Relaxed structures from a DFT study of NEt3 adsorbed on dried amorphous SiO2, with strained, exposed Si and 1.4 free OH per nm²

They can include metastable forms and reference structures, such as a clean host or a free molecule. Learned potentials proposed many of the starting structures, and made any amorphous part.

A slab (C6H23NO58Si29), relaxed in r2SCAN+rVV10 with the first 34 atoms held:
117
Lattice="12.0481 0 0 -0.1842 12.0409 0 0 0 31" pbc="T T F"
H 6.495 8.504 5
H 1.397 2.37 5.221
H 5.891 4.253 5.189
H 11.44 11.547 5.236
O 0.269 11.591 5.618
O 0.771 2.226 5.933
O 8.161 3.645 6.092
H 10.633 4.226 6.212
Si 6.606 3.958 6.436
Si 6.571 8.685 6.449
Si 0.771 0.764 6.654
O 7.192 10.182 6.744
H 2.94 4.14 6.884
Si 9.444 3.98 7.027
O 5.941 2.668 7.147
O 7.549 7.546 7.092
O 5.076 8.57 7.086
O 2.237 0.405 7.21
O 6.488 5.182 7.481
O 9.145 0.083 7.704
O 11.695 0.874 7.784
O 9.067 5.368 7.81
O 3.884 10.753 7.875
O 9.703 2.679 7.951
Si 7.654 6.183 7.968
Si 7.948 10.878 8
Si 3.326 0.06 8.346
Si 10.2 1.178 8.301
Si 4.285 9.267 8.312
O 8.806 9.659 8.647
O 2.967 8.441 8.835
O 6.863 11.426 9.101
O 5.329 9.28 9.562
O 2.308 11.819 9.685
Si 2.997 4.275 8.366
O 3.064 5.87 8.54
Si 5.36 2.493 8.629
O 4.485 1.14 8.657
O 4.362 3.691 9.018
O 1.771 3.607 9.219
O 6.687 2.598 9.537
O 7.371 6.42 9.543
Si 2.864 7.039 9.606
O 10.402 1.05 9.884
Si 9.159 9.51 10.244
O 1.412 6.801 10.294
O 10.647 10.044 10.547
O 9.19 3.193 10.727
O 4.1 7.12 10.667
Si 7.114 11.61 10.691
Si 7.708 2.533 10.767
Si 1.363 3.281 10.768
O 9.018 7.989 10.773
O 11.814 3.088 10.868
O 8.066 0.963 10.978
Si 10.473 2.197 11.032
Si 7.73 7.03 10.995
Si 5.043 8.426 10.952
O 8.065 10.372 11.079
Si 2.036 0.27 11.162
O 2.101 1.907 11.262
O 0.327 11.851 11.432
O 6.45 7.889 11.53
O 1.762 4.598 11.683
O 5.838 11.782 11.682
Si 1.194 6.136 11.759
Si 11.338 10.678 11.875
O 6.938 3.127 12.035
O 4.286 9.359 12.025
O 8.048 5.905 12.11
O 11.723 6.097 12.34
O 2.821 11.621 12.272
O 10.427 1.466 12.451
O 0.247 9.495 12.483
O 1.94 7.236 12.732
O 10.168 11.16 12.887
Si 3.606 10.421 13.038
Si 6.288 0.029 13.304
Si 9.425 0.483 13.427
Si 1.19 8.549 13.389
O 7.703 11.696 13.515
H 0.345 0.846 13.608
Si 7.332 2.751 13.564
Si 8.213 5.73 13.724
O 6.149 1.588 13.868
O 8.679 1.964 13.883
Si 11.37 6.323 13.93
O 2.451 9.531 13.876
O 4.846 11.138 13.896
O 9.776 6.065 14.11
O 7.604 4.261 14.195
H 6.486 7.025 14.278
O 0.056 7.773 14.353
O 7.4 6.882 14.531
H 8.878 9.765 14.535
C 0.521 0.86 14.68
H 1.252 1.646 14.879
O -0.002 5.178 14.876
H 11.168 10.655 14.892
H 0.783 11.957 14.99
N 10.122 0.292 15.25
H 10.977 2.21 15.167
H 0.894 5.354 15.167
C 11.311 1.212 15.447
C 9.295 9.865 15.534
C 10.379 10.921 15.586
H 9.75 8.91 15.803
H 8.099 0.377 15.854
H 8.943 2.829 16.006
H 8.48 10.051 16.233
C 9.055 0.66 16.288
H 11.521 1.21 16.519
H 10.814 10.985 16.589
C 9.007 2.09 16.799
H 9.237 0.001 17.139
H 8.105 2.175 17.409
H 9.852 2.334 17.44

A slab (C6H23NO58Si29), relaxed in r2SCAN+rVV10 with the first 34 atoms held:
117
Lattice="12.0481 0 0 -0.1842 12.0409 0 0 0 31" pbc="T T F"
H 6.495 8.504 5
H 1.397 2.37 5.221
H 5.891 4.253 5.189
H 11.44 11.547 5.236
O 0.269 11.591 5.618
O 0.771 2.226 5.933
O 8.161 3.645 6.092
H 10.633 4.226 6.212
Si 6.606 3.958 6.436
Si 6.571 8.685 6.449
Si 0.771 0.764 6.654
O 7.192 10.182 6.744
H 2.94 4.14 6.884
Si 9.444 3.98 7.027
O 5.941 2.668 7.147
O 7.549 7.546 7.092
O 5.076 8.57 7.086
O 2.237 0.405 7.21
O 6.488 5.182 7.481
O 9.145 0.083 7.704
O 11.695 0.874 7.784
O 9.067 5.368 7.81
O 3.884 10.753 7.875
O 9.703 2.679 7.951
Si 7.654 6.183 7.968
Si 7.948 10.878 8
Si 3.326 0.06 8.346
Si 10.2 1.178 8.301
Si 4.285 9.267 8.312
O 8.806 9.659 8.647
O 2.967 8.441 8.835
O 6.863 11.426 9.101
O 5.329 9.28 9.562
O 2.308 11.819 9.685
Si 2.999 4.276 8.365
O 3.067 5.871 8.54
Si 5.361 2.493 8.63
O 4.485 1.14 8.658
O 4.363 3.692 9.018
O 1.773 3.609 9.217
O 6.687 2.599 9.539
O 7.375 6.422 9.544
Si 2.866 7.039 9.607
O 10.406 1.048 9.882
Si 9.167 9.512 10.242
O 1.415 6.802 10.297
O 10.657 10.047 10.534
O 9.193 3.193 10.722
O 4.103 7.121 10.668
Si 7.119 11.61 10.691
Si 7.71 2.534 10.766
Si 1.366 3.282 10.767
O 9.025 7.992 10.773
O 11.817 3.09 10.864
O 8.069 0.964 10.975
Si 10.476 2.198 11.025
Si 7.736 7.032 10.994
Si 5.047 8.427 10.953
O 8.073 10.375 11.078
Si 2.042 0.273 11.165
O 2.106 1.91 11.26
O 6.455 7.891 11.528
O 0.337 11.856 11.46
O 1.765 4.598 11.683
O 5.85 11.777 11.692
Si 1.198 6.136 11.761
Si 11.344 10.675 11.869
O 6.946 3.127 12.038
O 4.292 9.358 12.028
O 8.055 5.908 12.111
O 11.728 6.098 12.343
O 2.835 11.626 12.271
O 10.429 1.459 12.437
O 0.251 9.488 12.474
O 1.946 7.235 12.735
O 10.163 11.148 12.872
Si 3.615 10.423 13.039
Si 6.299 0.028 13.314
Si 9.435 0.481 13.417
Si 1.195 8.549 13.388
O 7.715 11.7 13.53
Si 7.342 2.749 13.567
Si 8.219 5.731 13.725
O 6.157 1.589 13.872
O 8.688 1.959 13.881
Si 11.374 6.327 13.933
O 2.453 9.536 13.873
O 4.854 11.137 13.901
H 0.023 0.619 14.138
O 9.781 6.067 14.113
O 7.616 4.259 14.195
H 6.487 7.02 14.281
O 0.061 7.777 14.354
O 7.402 6.879 14.532
H 8.766 9.826 14.588
H 11.395 2.062 14.859
O 0.002 5.183 14.88
H 11.122 10.533 14.877
C 11.613 1.012 15.046
N 10.278 0.309 15.182
H 0.9 5.359 15.169
C 9.175 9.981 15.582
C 10.372 10.907 15.568
H 9.5 3.017 15.721
H 8.401 0.715 16.041
H 9.51 9.014 15.964
H 1.336 1.56 16.079
C 0.521 0.849 16.216
H 8.378 10.336 16.236
C 9.439 0.915 16.301
H 0.777 11.895 16.257
C 9.634 2.392 16.598
H 10.819 10.95 16.562
H 10.606 2.607 17.037
H 9.667 0.339 17.201
H 0.056 1.061 17.179
H 8.875 2.677 17.33

A slab (C6H23NO58Si29), relaxed in r2SCAN+rVV10 with the first 34 atoms held:
117
Lattice="12.0481 0 0 -0.1842 12.0409 0 0 0 31" pbc="T T F"
H 6.495 8.504 5
H 1.397 2.37 5.221
H 5.891 4.253 5.189
H 11.44 11.547 5.236
O 0.269 11.591 5.618
O 0.771 2.226 5.933
O 8.161 3.645 6.092
H 10.633 4.226 6.212
Si 6.606 3.958 6.436
Si 6.571 8.685 6.449
Si 0.771 0.764 6.654
O 7.192 10.182 6.744
H 2.94 4.14 6.884
Si 9.444 3.98 7.027
O 5.941 2.668 7.147
O 7.549 7.546 7.092
O 5.076 8.57 7.086
O 2.237 0.405 7.21
O 6.488 5.182 7.481
O 9.145 0.083 7.704
O 11.695 0.874 7.784
O 9.067 5.368 7.81
O 3.884 10.753 7.875
O 9.703 2.679 7.951
Si 7.654 6.183 7.968
Si 7.948 10.878 8
Si 3.326 0.06 8.346
Si 10.2 1.178 8.301
Si 4.285 9.267 8.312
O 8.806 9.659 8.647
O 2.967 8.441 8.835
O 6.863 11.426 9.101
O 5.329 9.28 9.562
O 2.308 11.819 9.685
Si 2.998 4.277 8.364
O 3.076 5.872 8.533
Si 5.36 2.492 8.629
O 4.486 1.138 8.657
O 4.361 3.688 9.019
O 1.769 3.613 9.218
O 6.685 2.598 9.541
O 7.373 6.419 9.544
Si 2.867 7.037 9.603
O 10.403 1.049 9.885
Si 9.159 9.509 10.243
O 1.414 6.79 10.282
O 10.647 10.044 10.543
O 9.192 3.192 10.723
O 4.101 7.12 10.666
Si 7.114 11.61 10.69
Si 7.71 2.531 10.767
Si 1.365 3.285 10.768
O 9.018 7.989 10.776
O 11.816 3.085 10.876
O 8.069 0.961 10.979
Si 10.473 2.196 11.032
Si 7.727 7.032 10.996
Si 5.041 8.427 10.953
O 8.064 10.372 11.078
Si 2.035 0.274 11.16
O 2.103 1.912 11.259
O 0.322 11.864 11.429
O 6.45 7.895 11.526
O 1.757 4.6 11.685
O 5.834 11.786 11.677
Si 1.194 6.141 11.755
Si 11.339 10.684 11.868
O 6.951 3.122 12.042
O 4.28 9.362 12.021
O 8.041 5.909 12.116
O 11.714 6.109 12.316
O 2.815 11.624 12.273
O 10.419 1.477 12.46
O 0.249 9.512 12.486
O 1.933 7.255 12.712
O 10.164 11.167 12.875
Si 3.6 10.421 13.037
Si 6.28 0.03 13.298
Si 9.416 0.475 13.425
Si 1.187 8.553 13.388
O 7.696 11.695 13.504
H 0.323 0.848 13.632
Si 7.337 2.746 13.572
Si 8.211 5.731 13.727
O 6.15 1.587 13.869
O 8.681 1.956 13.912
Si 11.376 6.339 13.909
O 2.447 9.536 13.878
O 4.842 11.14 13.892
O 9.777 6.069 14.1
O 7.612 4.257 14.2
O 0.04 7.783 14.338
H 6.452 6.905 14.435
H 8.84 9.721 14.463
O 7.403 6.871 14.553
C 0.497 0.799 14.703
H 11.835 4.352 14.779
O 0.114 5.252 14.836
H 11.126 10.586 14.872
H 1.247 1.554 14.951
H 0.741 11.871 14.959
N 10.094 0.23 15.257
H 10.953 2.133 15.255
C 11.291 1.124 15.49
C 9.237 9.801 15.472
C 10.332 10.844 15.562
H 9.678 8.839 15.736
H 8.069 0.319 15.847
H 8.9 2.758 16.061
H 8.41 9.984 16.157
C 9.022 0.584 16.295
H 11.505 1.08 16.561
H 10.754 10.879 16.573
C 8.978 2.003 16.837
H 9.009 11.947 17.132
H 8.084 2.072 17.46
H 9.829 2.235 17.477

A slab (C6H23NO58Si29), relaxed in r2SCAN+rVV10 with the first 34 atoms held:
117
Lattice="12.0481 0 0 -0.1842 12.0409 0 0 0 31" pbc="T T F"
H 6.495 8.504 5
H 1.397 2.37 5.221
H 5.891 4.253 5.189
H 11.44 11.547 5.236
O 0.269 11.591 5.618
O 0.771 2.226 5.933
O 8.161 3.645 6.092
H 10.633 4.226 6.212
Si 6.606 3.958 6.436
Si 6.571 8.685 6.449
Si 0.771 0.764 6.654
O 7.192 10.182 6.744
H 2.94 4.14 6.884
Si 9.444 3.98 7.027
O 5.941 2.668 7.147
O 7.549 7.546 7.092
O 5.076 8.57 7.086
O 2.237 0.405 7.21
O 6.488 5.182 7.481
O 9.145 0.083 7.704
O 11.695 0.874 7.784
O 9.067 5.368 7.81
O 3.884 10.753 7.875
O 9.703 2.679 7.951
Si 7.654 6.183 7.968
Si 7.948 10.878 8
Si 3.326 0.06 8.346
Si 10.2 1.178 8.301
Si 4.285 9.267 8.312
O 8.806 9.659 8.647
O 2.967 8.441 8.835
O 6.863 11.426 9.101
O 5.329 9.28 9.562
O 2.308 11.819 9.685
Si 3 4.279 8.365
O 3.07 5.873 8.54
Si 5.361 2.493 8.63
O 4.485 1.14 8.658
O 4.364 3.692 9.018
O 1.773 3.611 9.216
O 6.687 2.598 9.541
O 7.375 6.421 9.544
Si 2.865 7.039 9.609
O 10.408 1.048 9.883
Si 9.168 9.509 10.24
O 1.415 6.795 10.298
O 10.66 10.043 10.527
O 9.196 3.193 10.721
O 4.102 7.122 10.668
Si 7.121 11.609 10.691
Si 7.713 2.532 10.766
Si 1.37 3.286 10.767
O 9.024 7.99 10.775
O 11.82 3.091 10.868
O 8.073 0.962 10.977
Si 10.48 2.198 11.025
Si 7.731 7.035 10.995
Si 5.044 8.429 10.954
O 8.075 10.374 11.076
Si 2.043 0.276 11.164
O 2.109 1.913 11.258
O 6.455 7.899 11.525
O 0.334 11.864 11.453
O 1.768 4.599 11.684
O 5.851 11.78 11.69
Si 1.204 6.138 11.77
Si 11.346 10.676 11.859
O 6.955 3.123 12.042
O 4.287 9.364 12.024
O 8.044 5.911 12.115
O 2.832 11.631 12.273
O 10.432 1.468 12.444
O 11.732 6.095 12.351
O 0.256 9.5 12.472
O 1.946 7.252 12.726
O 10.159 11.149 12.857
Si 3.612 10.426 13.04
Si 6.298 0.028 13.312
Si 9.435 0.476 13.411
Si 1.196 8.555 13.388
O 7.715 11.701 13.525
Si 7.346 2.744 13.57
Si 8.208 5.735 13.727
O 6.161 1.588 13.874
O 8.693 1.954 13.897
Si 11.373 6.35 13.935
O 2.451 9.546 13.877
O 4.854 11.14 13.9
H 0.045 0.483 14.121
O 9.77 6.085 14.107
O 7.622 4.255 14.199
O 0.048 7.794 14.344
H 6.434 6.885 14.434
O 7.386 6.866 14.551
H 8.685 9.82 14.592
H 11.483 1.96 14.816
O 0.069 5.271 14.907
H 11.053 10.451 14.862
C 11.656 0.906 15.026
H 11.652 4.44 15.02
N 10.29 0.272 15.174
C 9.094 9.98 15.585
C 10.326 10.858 15.559
H 9.562 3 15.686
H 1.407 1.392 16.048
H 9.389 9.01 15.989
H 8.45 0.742 16.074
C 0.56 0.719 16.195
H 8.307 10.378 16.227
H 0.773 11.747 16.244
C 9.5 0.916 16.304
H 10.783 10.884 16.549
C 9.739 2.392 16.568
H 10.737 2.591 16.959
H 9.736 0.351 17.208
H 0.109 0.96 17.158
H 9.026 2.709 17.332

A slab (C6H23NO58Si29), relaxed in r2SCAN+rVV10 with the first 34 atoms held:
117
Lattice="12.0481 0 0 -0.1842 12.0409 0 0 0 31" pbc="T T F"
H 6.495 8.504 5
H 1.397 2.37 5.221
H 5.891 4.253 5.189
H 11.44 11.547 5.236
O 0.269 11.591 5.618
O 0.771 2.226 5.933
O 8.161 3.645 6.092
H 10.633 4.226 6.212
Si 6.606 3.958 6.436
Si 6.571 8.685 6.449
Si 0.771 0.764 6.654
O 7.192 10.182 6.744
H 2.94 4.14 6.884
Si 9.444 3.98 7.027
O 5.941 2.668 7.147
O 7.549 7.546 7.092
O 5.076 8.57 7.086
O 2.237 0.405 7.21
O 6.488 5.182 7.481
O 9.145 0.083 7.704
O 11.695 0.874 7.784
O 9.067 5.368 7.81
O 3.884 10.753 7.875
O 9.703 2.679 7.951
Si 7.654 6.183 7.968
Si 7.948 10.878 8
Si 3.326 0.06 8.346
Si 10.2 1.178 8.301
Si 4.285 9.267 8.312
O 8.806 9.659 8.647
O 2.967 8.441 8.835
O 6.863 11.426 9.101
O 5.329 9.28 9.562
O 2.308 11.819 9.685
Si 2.976 4.293 8.354
O 3.066 5.885 8.522
Si 5.34 2.507 8.635
O 4.484 1.143 8.652
O 4.33 3.696 9.007
O 1.74 3.639 9.202
O 7.406 6.395 9.557
Si 2.861 7.042 9.601
O 6.586 2.651 9.655
O 10.471 1.076 9.868
O 1.402 6.801 10.27
Si 9.108 9.522 10.277
O 9.169 3.244 10.538
O 4.093 7.125 10.664
O 10.523 10.169 10.725
Si 7.073 11.621 10.681
O 8.123 0.934 10.835
Si 7.737 2.511 10.756
Si 1.363 3.322 10.76
O 9.02 7.993 10.785
Si 10.452 2.295 10.92
O 11.807 3.156 10.884
Si 7.75 6.997 11.027
Si 5.059 8.416 10.953
O 7.951 10.333 11.084
Si 2.031 0.295 11.16
O 2.094 1.937 11.23
O 6.455 7.855 11.516
O 0.316 11.913 11.498
O 5.798 11.933 11.646
O 1.769 4.631 11.672
Si 1.199 6.172 11.754
O 4.322 9.383 12.014
Si 11.34 10.756 12.005
O 7.235 2.938 12.203
O 8.09 5.893 12.163
O 10.206 1.591 12.335
O 11.739 6.133 12.346
O 2.831 11.641 12.251
O 0.229 9.55 12.549
H 4.208 4.116 12.704
O 1.949 7.308 12.677
H 4.111 5.862 12.859
H 5.668 5.055 12.991
Si 3.619 10.439 13.016
O 10.271 11.324 13.147
Si 9.343 0.509 13.234
C 4.611 4.976 13.242
Si 6.27 0.08 13.28
O 7.702 11.714 13.304
Si 1.205 8.581 13.411
Si 7.566 2.632 13.765
Si 8.269 5.707 13.797
O 2.475 9.564 13.861
O 4.856 11.179 13.863
O 6.274 1.569 14.011
Si 11.42 6.355 13.951
O 9.826 6.125 14.128
O 8.842 1.718 14.27
O 7.887 4.146 14.279
H 3.962 7.244 14.395
O 0.11 7.786 14.371
O 7.322 6.681 14.626
C 4.396 4.786 14.732
O 0.16 5.257 14.858
H 4.851 3.844 15.041
H 11.781 4.405 14.969
H 3.319 4.706 14.952
H 6.431 6.319 14.988
C 4.164 7.086 15.455
H 5.787 8.514 15.499
N 4.981 5.86 15.561
H 3.189 6.918 15.942
H 4.192 9.186 15.873
C 4.844 8.324 16.014
H 6.037 3.477 16.69
H 7.152 4.832 16.909
C 5.074 5.418 16.964
H 5.047 8.248 17.082
C 6.19 4.42 17.216
H 4.102 5.004 17.279
H 5.254 6.301 17.576
H 6.238 4.191 18.282
